Relaxed structures from a DFT study of GaMe3 adsorbed on bare Al(111)

They can include metastable forms and reference structures, such as a clean host or a free molecule. Learned potentials proposed many of the starting structures, and made any amorphous part.

A slab (Al64C3GaH9), relaxed in r2SCAN+rVV10 with the first 32 atoms held:
77
Lattice="11.281 0 0 -5.6405 9.7697 0 0 0 28" pbc="T T F"
Al 0 1.628 5
Al 2.82 1.628 5
Al 5.641 1.628 5
Al 8.461 1.628 5
Al -1.41 4.071 5
Al 1.41 4.071 5
Al 4.23 4.071 5
Al 7.051 4.071 5
Al -2.82 6.513 5
Al 0 6.513 5
Al 2.82 6.513 5
Al 5.641 6.513 5
Al -4.23 8.956 5
Al -1.41 8.956 5
Al 1.41 8.956 5
Al 4.23 8.956 5
Al 1.41 0.814 7.303
Al 4.23 0.814 7.303
Al 7.051 0.814 7.303
Al 9.871 0.814 7.303
Al 0 3.257 7.303
Al 2.82 3.257 7.303
Al 5.641 3.257 7.303
Al 8.461 3.257 7.303
Al -1.41 5.699 7.303
Al 1.41 5.699 7.303
Al 4.23 5.699 7.303
Al 7.051 5.699 7.303
Al -2.82 8.141 7.303
Al 0 8.141 7.303
Al 2.82 8.141 7.303
Al 5.641 8.141 7.303
Al 2.815 0.003 9.607
Al 8.446 0 9.606
Al 11.273 0.009 9.611
Al 1.398 2.445 9.611
Al 4.215 2.449 9.61
Al 9.861 2.449 9.614
Al 7.037 2.45 9.612
Al -0.008 4.898 9.607
Al 2.809 4.892 9.614
Al 5.628 4.893 9.61
Al 8.447 4.894 9.611
Al -1.412 7.341 9.64
Al 1.393 7.337 9.636
Al 4.218 7.332 9.613
Al 7.037 7.338 9.611
Al -0.013 9.765 9.64
Al -0.014 1.636 11.941
Al 2.804 1.637 11.928
Al 5.628 1.646 11.92
Al 8.448 1.639 11.925
Al -1.425 4.079 11.924
Al 1.4 4.075 11.927
Al 4.215 4.078 11.941
Al 7.036 4.081 11.94
Al -2.844 6.521 11.922
Al 2.815 6.513 11.927
Al 5.624 6.523 11.941
Al -4.248 8.967 11.929
Al 4.22 8.962 11.925
Al -0.02 6.523 11.995
Al -1.424 8.966 11.988
Al 1.394 8.966 11.994
Ga 0.009 8.14 14.526
H 7.481 0.263 14.838
H 4.091 0.491 14.823
H 0.714 5.599 14.82
H 2.62 8.435 14.833
H -2.551 8.792 14.806
H -1.057 5.743 14.854
C -0.12 6.234 15.12
C 1.722 8.986 15.119
C -1.585 9.206 15.099
H -0.089 6.325 16.213
H 1.64 8.942 16.212
H -1.518 9.145 16.192

A slab (Al64C3GaH9), relaxed in r2SCAN+rVV10 with the first 32 atoms held:
77
Lattice="11.281 0 0 -5.6405 9.7697 0 0 0 28" pbc="T T F"
Al 0 1.628 5
Al 2.82 1.628 5
Al 5.641 1.628 5
Al 8.461 1.628 5
Al -1.41 4.071 5
Al 1.41 4.071 5
Al 4.23 4.071 5
Al 7.051 4.071 5
Al -2.82 6.513 5
Al 0 6.513 5
Al 2.82 6.513 5
Al 5.641 6.513 5
Al -4.23 8.956 5
Al -1.41 8.956 5
Al 1.41 8.956 5
Al 4.23 8.956 5
Al 1.41 0.814 7.303
Al 4.23 0.814 7.303
Al 7.051 0.814 7.303
Al 9.871 0.814 7.303
Al 0 3.257 7.303
Al 2.82 3.257 7.303
Al 5.641 3.257 7.303
Al 8.461 3.257 7.303
Al -1.41 5.699 7.303
Al 1.41 5.699 7.303
Al 4.23 5.699 7.303
Al 7.051 5.699 7.303
Al -2.82 8.141 7.303
Al 0 8.141 7.303
Al 2.82 8.141 7.303
Al 5.641 8.141 7.303
Al 2.805 0.005 9.616
Al 5.627 0.007 9.611
Al 8.451 0.005 9.62
Al 11.27 0.004 9.616
Al -1.419 2.457 9.615
Al 1.401 2.455 9.611
Al 4.216 2.45 9.613
Al 7.038 2.451 9.611
Al 2.804 4.886 9.611
Al 5.627 4.895 9.616
Al 8.452 4.89 9.611
Al -1.42 7.331 9.61
Al 1.393 7.328 9.616
Al 4.221 7.335 9.616
Al 7.038 7.334 9.618
Al -0.012 4.891 9.651
Al -0.015 1.631 11.92
Al 2.804 1.637 11.931
Al 5.623 1.638 11.935
Al 8.444 1.641 11.932
Al 4.213 4.08 11.931
Al 7.033 4.082 11.931
Al -2.845 6.524 11.925
Al 2.806 6.527 11.921
Al 5.625 6.52 11.945
Al -4.243 8.963 11.945
Al -1.429 8.963 11.931
Al 1.391 8.964 11.934
Al 4.216 8.964 11.946
Al -1.412 4.085 11.992
Al 1.38 4.088 11.987
Al -0.014 6.506 11.991
Ga -0.021 4.881 14.695
H -1.586 2.77 14.876
H 1.81 2.982 14.858
H 8.704 4.245 14.878
H 2.594 4.577 14.855
H -1.054 7.3 14.86
H 0.72 7.406 14.893
C -1.626 3.812 15.194
C 1.711 4.021 15.175
C -0.14 6.805 15.193
H -1.608 3.824 16.291
H 1.697 4.03 16.273
H -0.16 6.782 16.291

A slab (Al64C3GaH9), relaxed in r2SCAN+rVV10 with the first 32 atoms held:
77
Lattice="11.281 0 0 -5.6405 9.7697 0 0 0 28" pbc="T T F"
Al 0 1.628 5
Al 2.82 1.628 5
Al 5.641 1.628 5
Al 8.461 1.628 5
Al -1.41 4.071 5
Al 1.41 4.071 5
Al 4.23 4.071 5
Al 7.051 4.071 5
Al -2.82 6.513 5
Al 0 6.513 5
Al 2.82 6.513 5
Al 5.641 6.513 5
Al -4.23 8.956 5
Al -1.41 8.956 5
Al 1.41 8.956 5
Al 4.23 8.956 5
Al 1.41 0.814 7.303
Al 4.23 0.814 7.303
Al 7.051 0.814 7.303
Al 9.871 0.814 7.303
Al 0 3.257 7.303
Al 2.82 3.257 7.303
Al 5.641 3.257 7.303
Al 8.461 3.257 7.303
Al -1.41 5.699 7.303
Al 1.41 5.699 7.303
Al 4.23 5.699 7.303
Al 7.051 5.699 7.303
Al -2.82 8.141 7.303
Al 0 8.141 7.303
Al 2.82 8.141 7.303
Al 5.641 8.141 7.303
Al 2.807 0.004 9.61
Al 5.628 0.008 9.62
Al 8.448 0.006 9.616
Al 11.266 0.008 9.618
Al 1.393 2.453 9.613
Al 4.221 2.451 9.619
Al 7.035 2.451 9.624
Al 9.858 2.45 9.617
Al -0.013 4.893 9.621
Al 2.805 4.893 9.617
Al 5.628 4.888 9.618
Al 8.449 4.891 9.621
Al -1.422 7.333 9.624
Al 1.396 7.333 9.621
Al 4.213 7.335 9.614
Al 7.04 7.335 9.613
Al -0.019 1.639 11.95
Al 2.797 1.636 11.915
Al 8.447 1.635 11.931
Al 1.392 4.082 11.949
Al 4.209 4.081 11.942
Al 2.8 6.522 11.949
Al 5.621 6.527 11.919
Al -4.249 8.965 11.941
Al -1.427 8.966 11.947
Al 1.392 8.966 11.948
Al 4.211 8.965 11.949
Al 5.619 1.642 11.963
Al -1.428 4.08 11.951
Al 7.03 4.081 11.959
Al -2.838 6.521 11.951
Al -0.018 6.523 11.952
H 3.882 1.172 14.992
H 7.224 1.193 15.016
H 2.989 2.709 14.966
H 8.1 2.739 15.017
H 4.633 5.603 14.986
H 6.41 5.617 15.001
Ga 5.541 3.17 15.165
C 3.846 2.186 15.395
C 7.24 2.205 15.426
C 5.522 5.128 15.406
H 3.672 2.104 16.474
H 7.394 2.117 16.508
H 5.511 5.314 16.487

A slab (Al64C3GaH9), relaxed in r2SCAN+rVV10 with the first 32 atoms held:
77
Lattice="11.281 0 0 -5.6405 9.7697 0 0 0 28" pbc="T T F"
Al 0 1.628 5
Al 2.82 1.628 5
Al 5.641 1.628 5
Al 8.461 1.628 5
Al -1.41 4.071 5
Al 1.41 4.071 5
Al 4.23 4.071 5
Al 7.051 4.071 5
Al -2.82 6.513 5
Al 0 6.513 5
Al 2.82 6.513 5
Al 5.641 6.513 5
Al -4.23 8.956 5
Al -1.41 8.956 5
Al 1.41 8.956 5
Al 4.23 8.956 5
Al 1.41 0.814 7.303
Al 4.23 0.814 7.303
Al 7.051 0.814 7.303
Al 9.871 0.814 7.303
Al 0 3.257 7.303
Al 2.82 3.257 7.303
Al 5.641 3.257 7.303
Al 8.461 3.257 7.303
Al -1.41 5.699 7.303
Al 1.41 5.699 7.303
Al 4.23 5.699 7.303
Al 7.051 5.699 7.303
Al -2.82 8.141 7.303
Al 0 8.141 7.303
Al 2.82 8.141 7.303
Al 5.641 8.141 7.303
Al -0.009 0.015 9.604
Al 2.816 0.02 9.601
Al 5.637 0.043 9.618
Al 8.458 0.001 9.588
Al 7.015 2.426 9.616
Al -1.415 2.459 9.604
Al 0.003 4.883 9.642
Al 5.624 4.879 9.609
Al 8.457 4.886 9.612
Al -1.416 7.329 9.611
Al 1.389 7.325 9.604
Al 4.216 7.326 9.601
Al 7.042 7.333 9.606
Al 4.25 2.436 9.68
Al 1.413 2.474 9.662
Al 2.797 4.865 9.663
Al -0.024 1.643 11.924
Al 8.442 1.633 11.88
Al -1.445 4.083 11.938
Al 7.025 4.063 11.901
Al -2.843 6.527 11.926
Al -0.03 6.535 11.94
Al 2.791 6.532 11.904
Al 5.621 6.523 11.927
Al -4.25 8.971 11.919
Al -1.424 8.985 11.897
Al 1.395 8.971 11.884
Al 4.22 8.961 11.909
Al 2.826 1.631 11.95
Al 4.243 4.072 11.973
Al 1.333 4.111 12.053
Al 5.619 1.647 12.571
Ga 2.717 3.363 14.201
C 5.776 1.541 14.566
H 2.227 0.826 14.789
H 3.617 5.756 14.821
H 6.746 1.126 14.852
H 4.999 0.9 14.989
H 5.688 2.53 15.025
C 2.157 1.792 15.288
C 3.404 4.829 15.351
H 1.116 1.949 15.584
H 4.312 4.487 15.852
H 2.643 5.019 16.114
H 2.779 1.777 16.185

A slab (Al64C3GaH9), relaxed in r2SCAN+rVV10 with the first 32 atoms held:
77
Lattice="11.281 0 0 -5.6405 9.7697 0 0 0 28" pbc="T T F"
Al 0 1.628 5
Al 2.82 1.628 5
Al 5.641 1.628 5
Al 8.461 1.628 5
Al -1.41 4.071 5
Al 1.41 4.071 5
Al 4.23 4.071 5
Al 7.051 4.071 5
Al -2.82 6.513 5
Al 0 6.513 5
Al 2.82 6.513 5
Al 5.641 6.513 5
Al -4.23 8.956 5
Al -1.41 8.956 5
Al 1.41 8.956 5
Al 4.23 8.956 5
Al 1.41 0.814 7.303
Al 4.23 0.814 7.303
Al 7.051 0.814 7.303
Al 9.871 0.814 7.303
Al 0 3.257 7.303
Al 2.82 3.257 7.303
Al 5.641 3.257 7.303
Al 8.461 3.257 7.303
Al -1.41 5.699 7.303
Al 1.41 5.699 7.303
Al 4.23 5.699 7.303
Al 7.051 5.699 7.303
Al -2.82 8.141 7.303
Al 0 8.141 7.303
Al 2.82 8.141 7.303
Al 5.641 8.141 7.303
Al -0.006 0.011 9.609
Al 8.454 0.003 9.618
Al -1.405 2.448 9.638
Al 1.391 2.445 9.604
Al 7.053 2.442 9.601
Al 4.212 2.457 9.584
Al -2.798 4.889 9.649
Al 2.797 4.895 9.603
Al 5.629 4.902 9.597
Al 1.401 7.33 9.609
Al 4.221 7.342 9.6
Al 7.037 7.341 9.596
Al -1.416 7.363 9.65
Al -2.808 9.761 9.619
Al -0.042 9.754 9.623
Al -0.027 4.89 9.654
Al 0.004 1.613 11.943
Al 2.806 1.645 11.879
Al 5.617 1.637 11.878
Al 8.452 1.607 11.948
Al 1.407 4.064 11.913
Al 4.213 4.088 11.91
Al 7.027 4.071 11.889
Al 2.81 6.513 11.915
Al 5.619 6.523 11.917
Al -2.852 6.552 11.897
Al -0.017 6.551 11.941
Al -4.237 8.961 11.91
Al 1.391 8.955 11.912
Al 4.224 8.953 11.931
Al -1.414 4.009 12.049
Al -1.436 8.963 12.544
Ga -1.385 5.513 14.199
C -1.427 9.151 14.538
H 3.683 0.291 14.836
H 1.163 5.48 14.842
H -3.648 6.614 14.927
H -0.402 9.225 14.912
H 7.534 4.855 15.035
H -1.91 8.309 15.04
C -3.096 5.714 15.204
C 0.223 5.704 15.344
H 0.257 6.727 15.726
H 0.099 5.025 16.192
H -2.846 5.772 16.266

A slab (Al64C3GaH9), relaxed in r2SCAN+rVV10 with the first 32 atoms held:
77
Lattice="11.281 0 0 -5.6405 9.7697 0 0 0 28" pbc="T T F"
Al 0 1.628 5
Al 2.82 1.628 5
Al 5.641 1.628 5
Al 8.461 1.628 5
Al -1.41 4.071 5
Al 1.41 4.071 5
Al 4.23 4.071 5
Al 7.051 4.071 5
Al -2.82 6.513 5
Al 0 6.513 5
Al 2.82 6.513 5
Al 5.641 6.513 5
Al -4.23 8.956 5
Al -1.41 8.956 5
Al 1.41 8.956 5
Al 4.23 8.956 5
Al 1.41 0.814 7.303
Al 4.23 0.814 7.303
Al 7.051 0.814 7.303
Al 9.871 0.814 7.303
Al 0 3.257 7.303
Al 2.82 3.257 7.303
Al 5.641 3.257 7.303
Al 8.461 3.257 7.303
Al -1.41 5.699 7.303
Al 1.41 5.699 7.303
Al 4.23 5.699 7.303
Al 7.051 5.699 7.303
Al -2.82 8.141 7.303
Al 0 8.141 7.303
Al 2.82 8.141 7.303
Al 5.641 8.141 7.303
Al -0.003 0.009 9.613
Al 2.8 0.006 9.6
Al 5.618 0.017 9.603
Al 8.458 0.004 9.602
Al 1.397 2.451 9.609
Al 4.211 2.454 9.605
Al 7.039 2.458 9.644
Al 2.818 4.884 9.607
Al 5.625 4.89 9.609
Al 8.45 4.871 9.645
Al -1.389 7.314 9.62
Al 1.376 7.311 9.635
Al 4.217 7.329 9.605
Al 7.033 7.334 9.604
Al -1.417 2.46 9.653
Al -0.001 4.915 9.651
Al 0.007 1.632 11.933
Al 2.806 1.639 11.925
Al 5.614 1.645 11.949
Al 8.429 1.63 11.942
Al 1.431 4.075 11.918
Al 4.217 4.075 11.93
Al -2.825 6.524 11.872
Al 2.826 6.521 11.908
Al 5.628 6.521 11.93
Al -4.244 8.96 11.927
Al -1.419 8.969 11.898
Al 1.391 8.978 11.894
Al 4.232 8.965 11.92
Al -1.374 4.097 11.994
Al 6.994 4.076 11.96
Al 0.022 6.542 12.513
Ga 8.523 3.372 14.162
C 0.031 6.571 14.512
H 9.425 0.95 14.748
H 7.777 5.82 14.77
H 0.14 5.561 14.918
H -0.903 6.992 14.896
H 0.857 7.179 14.891
C 8.945 1.775 15.271
C 7.874 4.87 15.294
H 8.015 1.419 15.72
H 6.9 4.594 15.706
H 9.604 2.116 16.075
H -2.7 4.983 16.12

The free adsorbate (C3GaH9), relaxed in r2SCAN+rVV10:
13
C3GaH9
Ga -0.005 0.01 -0.05
C -0.131 -1.945 0.024
H -1.094 -2.316 -0.33
H -0.016 -2.272 1.062
H 0.665 -2.424 -0.549
C 1.762 0.86 -0.013
H 2.118 0.899 1.021
H 1.742 1.883 -0.39
H 2.498 0.287 -0.58
C -1.636 1.097 -0.064
H -1.464 2.104 -0.442
H -2.429 0.627 -0.649
H -2.011 1.19 0.96

A slab (Al64C3GaH9), relaxed in rev-vdW-DF2 with the first 32 atoms held:
77
Lattice="11.4311 0 0 -5.7155 9.8996 0 0 0 28.3724" pbc="T T F"
Al 0 1.65 5.066
Al 2.857 1.65 5.066
Al 5.716 1.65 5.066
Al 8.573 1.65 5.066
Al -1.429 4.125 5.066
Al 1.429 4.125 5.066
Al 4.286 4.125 5.066
Al 7.145 4.125 5.066
Al -2.857 6.6 5.066
Al 0 6.6 5.066
Al 2.857 6.6 5.066
Al 5.716 6.6 5.066
Al -4.286 9.075 5.066
Al -1.429 9.075 5.066
Al 1.429 9.075 5.066
Al 4.286 9.075 5.066
Al 1.429 0.825 7.4
Al 4.286 0.825 7.4
Al 7.145 0.825 7.4
Al 10.002 0.825 7.4
Al 0 3.3 7.4
Al 2.858 3.3 7.4
Al 5.716 3.3 7.4
Al 8.573 3.3 7.4
Al -1.429 5.775 7.4
Al 1.429 5.775 7.4
Al 4.286 5.775 7.4
Al 7.145 5.775 7.4
Al -2.857 8.249 7.4
Al 0 8.249 7.4
Al 2.858 8.249 7.4
Al 5.716 8.249 7.4
Al -1.418 2.469 9.747
Al 1.437 2.466 9.744
Al 4.294 2.47 9.741
Al 7.154 2.472 9.745
Al -2.851 4.946 9.744
Al 0.012 4.949 9.735
Al 2.869 4.944 9.747
Al 5.724 4.945 9.743
Al -4.279 7.423 9.744
Al 4.296 7.417 9.744
Al -5.703 9.897 9.744
Al -2.845 9.892 9.733
Al 2.865 9.89 9.735
Al -1.412 7.426 9.762
Al 1.433 7.422 9.763
Al 0.008 9.884 9.761
Al 0.022 1.637 12.12
Al 2.878 1.637 12.098
Al 5.74 1.643 12.092
Al 8.597 1.64 12.102
Al -1.407 4.114 12.099
Al 1.455 4.109 12.102
Al 4.309 4.11 12.114
Al 7.168 4.115 12.116
Al -2.842 6.59 12.095
Al 0.018 6.591 12.15
Al 2.885 6.58 12.101
Al 5.736 6.588 12.115
Al -4.269 9.065 12.104
Al -1.407 9.064 12.135
Al 1.447 9.062 12.149
Al 4.311 9.059 12.097
Ga 0.072 8.219 14.852
H 7.705 0.152 15.023
H 4.302 0.512 14.998
H 0.697 5.642 15.015
H -1.085 5.839 15.027
H 2.709 8.41 15.018
H -2.477 8.969 14.99
C -0.132 6.283 15.348
C 1.85 9.011 15.348
C -1.508 9.366 15.324
H -1.508 9.357 16.43
H -0.121 6.296 16.454
H 1.838 9.004 16.454

A slab (Al64C3GaH9), relaxed in vdW-DF2 with the first 32 atoms held:
77
Lattice="11.5698 0 0 -5.7849 10.0198 0 0 0 28.7168" pbc="T T F"
Al 0 1.67 5.128
Al 2.892 1.67 5.128
Al 5.785 1.67 5.128
Al 8.678 1.67 5.128
Al -1.446 4.175 5.128
Al 1.446 4.175 5.128
Al 4.338 4.175 5.128
Al 7.231 4.175 5.128
Al -2.892 6.68 5.128
Al 0 6.68 5.128
Al 2.892 6.68 5.128
Al 5.785 6.68 5.128
Al -4.338 9.185 5.128
Al -1.446 9.185 5.128
Al 1.446 9.185 5.128
Al 4.338 9.185 5.128
Al 1.446 0.835 7.49
Al 4.338 0.835 7.49
Al 7.231 0.835 7.49
Al 10.124 0.835 7.49
Al 0 3.34 7.49
Al 2.892 3.34 7.49
Al 5.785 3.34 7.49
Al 8.678 3.34 7.49
Al -1.446 5.845 7.49
Al 1.446 5.845 7.49
Al 4.338 5.845 7.49
Al 7.231 5.845 7.49
Al -2.892 8.349 7.49
Al 0 8.349 7.49
Al 2.892 8.349 7.49
Al 5.785 8.349 7.49
Al -1.423 2.491 9.875
Al 1.469 2.488 9.869
Al 4.362 2.493 9.877
Al 7.254 2.493 9.873
Al -2.869 4.992 9.87
Al 0.021 4.997 9.863
Al 2.923 4.993 9.859
Al 5.811 4.995 9.874
Al -4.318 7.501 9.87
Al -1.425 7.501 9.861
Al 1.469 7.499 9.862
Al 4.369 7.498 9.866
Al -5.759 10.007 9.874
Al -2.875 10.012 9.866
Al 0.021 10.011 9.857
Al 2.92 10.01 9.857
Al 1.487 4.156 12.249
Al -1.418 9.172 12.238
Al 1.482 9.159 12.239
Al 0.036 1.649 12.29
Al 5.825 1.645 12.285
Al 8.715 1.646 12.281
Al 2.927 1.653 12.291
Al 7.273 4.15 12.286
Al -1.408 4.155 12.28
Al 4.381 4.15 12.29
Al -2.853 6.658 12.262
Al 0.042 6.664 12.278
Al 2.938 6.654 12.251
Al 5.828 6.654 12.29
Al -4.305 9.163 12.286
Al 4.376 9.158 12.273
H 0.309 4.949 15.628
H 2.009 5.477 15.586
H -2.148 7.249 15.602
H 2.766 8.748 15.589
H -1.745 8.982 15.599
H 1.467 9.966 15.619
Ga 0.442 7.56 15.935
C 1.04 5.631 16.065
C -1.523 8.018 16.061
C 1.823 9.033 16.061
H 1.145 5.38 17.126
H -1.791 8.084 17.121
H 2.021 9.218 17.123

The free adsorbate (C3GaH9), relaxed in rev-vdW-DF2:
13
C3GaH9
Ga -0.001 0 0
C -1.626 0.276 -1.09
H -2.516 -0.018 -0.512
H -1.598 -0.371 -1.98
H -1.749 1.317 -1.416
C 1.167 1.533 0.439
H 1.582 1.96 -0.488
H 1.999 1.258 1.1
H 0.582 2.33 0.922
C 0.458 -1.808 0.652
H 0.5 -1.81 1.752
H -0.259 -2.572 0.325
H 1.46 -2.094 0.296

The free adsorbate (C3GaH9), relaxed in vdW-DF2:
13
C3GaH9
Ga -0.001 0.002 -0.001
C -1.674 0.282 -1.086
H -2.547 0.013 -0.485
H -1.667 -0.374 -1.96
H -1.784 1.314 -1.419
C 1.191 1.564 0.441
H 1.686 1.908 -0.471
H 1.957 1.303 1.172
H 0.6 2.397 0.825
C 0.482 -1.844 0.644
H 0.434 -1.871 1.736
H -0.185 -2.609 0.247
H 1.509 -2.085 0.359

A slab (Al64C3GaH9), relaxed in rev-vdW-DF2 with the first 32 atoms held:
77
Lattice="11.4311 0 0 -5.7155 9.8996 0 0 0 28.3724" pbc="T T F"
Al 0 1.65 5.066
Al 2.857 1.65 5.066
Al 5.716 1.65 5.066
Al 8.573 1.65 5.066
Al -1.429 4.125 5.066
Al 1.429 4.125 5.066
Al 4.286 4.125 5.066
Al 7.145 4.125 5.066
Al -2.857 6.6 5.066
Al 0 6.6 5.066
Al 2.857 6.6 5.066
Al 5.716 6.6 5.066
Al -4.286 9.075 5.066
Al -1.429 9.075 5.066
Al 1.429 9.075 5.066
Al 4.286 9.075 5.066
Al 1.429 0.825 7.4
Al 4.286 0.825 7.4
Al 7.145 0.825 7.4
Al 10.002 0.825 7.4
Al 0 3.3 7.4
Al 2.858 3.3 7.4
Al 5.716 3.3 7.4
Al 8.573 3.3 7.4
Al -1.429 5.775 7.4
Al 1.429 5.775 7.4
Al 4.286 5.775 7.4
Al 7.145 5.775 7.4
Al -2.857 8.249 7.4
Al 0 8.249 7.4
Al 2.858 8.249 7.4
Al 5.716 8.249 7.4
Al 0.012 0.001 9.732
Al 2.87 0.012 9.738
Al 5.726 0.039 9.734
Al 7.116 2.445 9.736
Al -1.421 2.484 9.729
Al -2.846 4.946 9.742
Al 5.712 4.933 9.735
Al -4.277 7.419 9.736
Al -1.419 7.419 9.743
Al 1.427 7.41 9.726
Al 4.292 7.413 9.733
Al 2.876 9.889 9.712
Al 1.448 2.507 9.807
Al 4.316 2.455 9.808
Al 0.015 4.942 9.775
Al 2.84 4.915 9.805
Al 8.567 1.632 12.038
Al 1.445 9.081 12.028
Al 2.909 1.633 12.139
Al -0.01 1.651 12.066
Al -1.46 4.127 12.104
Al 4.331 4.081 12.13
Al 7.132 4.088 12.06
Al -2.862 6.605 12.105
Al -0.016 6.626 12.104
Al 2.857 6.599 12.07
Al 5.724 6.586 12.096
Al -4.271 9.074 12.096
Al -1.4 9.107 12.064
Al 4.311 9.059 12.081
Al 1.336 4.181 12.253
Al 5.728 1.635 12.792
Ga 2.624 3.409 14.396
C 5.925 1.515 14.787
H 1.29 1.183 14.938
H 3.921 5.649 14.951
H 6.438 0.58 15.061
H 6.523 2.357 15.172
H 4.948 1.525 15.295
C 1.843 1.937 15.514
C 3.715 4.705 15.472
H 4.67 4.232 15.747
H 2.65 1.444 16.077
H 1.157 2.412 16.234
H 3.15 4.916 16.393

A slab (Al64C3GaH9), relaxed in vdW-DF2 with the first 32 atoms held:
77
Lattice="11.5698 0 0 -5.7849 10.0198 0 0 0 28.7168" pbc="T T F"
Al 0 1.67 5.128
Al 2.892 1.67 5.128
Al 5.785 1.67 5.128
Al 8.678 1.67 5.128
Al -1.446 4.175 5.128
Al 1.446 4.175 5.128
Al 4.338 4.175 5.128
Al 7.231 4.175 5.128
Al -2.892 6.68 5.128
Al 0 6.68 5.128
Al 2.892 6.68 5.128
Al 5.785 6.68 5.128
Al -4.338 9.185 5.128
Al -1.446 9.185 5.128
Al 1.446 9.185 5.128
Al 4.338 9.185 5.128
Al 1.446 0.835 7.49
Al 4.338 0.835 7.49
Al 7.231 0.835 7.49
Al 10.124 0.835 7.49
Al 0 3.34 7.49
Al 2.892 3.34 7.49
Al 5.785 3.34 7.49
Al 8.678 3.34 7.49
Al -1.446 5.845 7.49
Al 1.446 5.845 7.49
Al 4.338 5.845 7.49
Al 7.231 5.845 7.49
Al -2.892 8.349 7.49
Al 0 8.349 7.49
Al 2.892 8.349 7.49
Al 5.785 8.349 7.49
Al 5.802 0.03 9.827
Al 7.214 2.48 9.827
Al -1.421 2.502 9.855
Al 4.369 2.491 9.856
Al 1.469 2.55 9.908
Al -2.878 5.004 9.869
Al 0.035 4.989 9.888
Al 2.858 4.967 9.928
Al 5.782 4.993 9.877
Al -4.322 7.502 9.874
Al -1.432 7.5 9.866
Al 1.461 7.503 9.852
Al 4.363 7.505 9.876
Al -5.762 10.005 9.878
Al -2.875 10.018 9.868
Al 2.923 10.008 9.859
Al 3.004 1.643 12.239
Al 8.685 1.647 12.21
Al 0.046 1.662 12.236
Al 7.229 4.09 12.227
Al 2.916 6.685 12.225
Al -1.372 9.205 12.221
Al 1.469 9.214 12.213
Al 4.39 4.103 12.271
Al -1.422 4.154 12.254
Al 5.82 6.646 12.298
Al -2.867 6.653 12.282
Al 0.03 6.672 12.252
Al -4.287 9.162 12.293
Al 4.397 9.165 12.292
Al 1.426 4.201 12.699
Al 5.838 1.643 13.172
Ga 2.311 3.792 15.089
C 5.901 1.605 15.185
H 1.435 1.315 15.496
H 6.906 1.347 15.533
H 3.574 6.09 15.532
H 5.204 0.862 15.586
H 5.639 2.579 15.609
C 1.936 2.065 16.108
C 3.428 5.17 16.099
H 4.403 4.733 16.334
H 2.88 1.659 16.481
H 1.302 2.307 16.966
H 2.923 5.404 17.041
